Monoclinic Bi2SbS2 from first principles

Bi2SbS2 was built from Bi2AsS2 (C2/m; itself a constructed crystal) by replacing As by Sb.

Method
The geometry is from r2SCAN (VASP, 450 eV cutoff) under symmetry constraints. Single-point runs followed with the hybrid HSE06 (VASP). Values from PBEsol (VASP) follow a separate relaxation.

Computing times, on virtual CPUs of a shared Intel Xeon server
Method | k-points | One run
r2SCAN (VASP) | 9×9×3 | 3.7 min on 12 CPUs
PBEsol (VASP) | 9×9×3 | 4.7 min on 2 CPUs
mTASK (VASP) | 9×9×3 | 3 min on 8 CPUs
LAK (VASP) | 9×9×3 | 2.9 min on 6 CPUs
HSE06 (VASP) | 5×5×2 | 43 min on 16 CPUs
One run is the wall time to compute the 10-atom cell from scratch, at fixed geometry with those k-points, plus any analysis of its bands, orbitals and charges, which differs between methods.

Spin-orbit coupling is left out of the properties listed below, though the crystal holds Bi and Sb. The formation energy's elemental references include the S8 molecule. Optical values are for the mean permittivity over polarisations, from direct transitions, broadened by 0.1 eV or more, and lack excitons, local fields and phonons. They have a k-mesh of their own (12×12×4), which can leave them a few per cent off. The onset of absorption is not the band gap. In tests on known crystals, it was typically 23% too low in PBEsol and 8% too low in r2SCAN.

Structure
The crystal is monoclinic (C2/m). Its primitive cell in fractional coordinates:
a, b, c = 6.182, 6.182, 12.999 Å; α, β, γ = 111.99°, 111.99°, 39.69°
S 0.3286 0.3286 0.4253
S 0.6714 0.6714 0.5747
S 0.4566 0.4566 0.7537
S 0.5434 0.5434 0.2463
Sb 0.124 0.124 0.0076
Sb 0.876 0.876 0.9924
Bi 0.1006 0.1006 0.401
Bi 0.8994 0.8994 0.599
Bi 0.269 0.269 0.8201
Bi 0.731 0.731 0.1799

Stability
At 0 K, the machine-learned potential MACE-MPA-0 finds almost no stiffness against one strain.

Properties
Method | Band gap (eV) | Formation energy (eV/atom) | Volume per atom (Å³) | Onset of strong absorption (10 per μm), in eV
r2SCAN | 0.45 | −0.254 | 29.11 | 1.29
HSE06 | 0.70 | n/a | n/a | n/a
PBEsol | 0.00 | −0.215 | 26.82 | n/a

In r2SCAN the valence edge is mainly Bi p and Sb p; the conduction edge is mainly Bi p. LAK in the program VASP disagrees on the volume per atom, giving 31.54 Å³. mTASK in the program VASP disagrees on the band gap, giving 0.96 eV.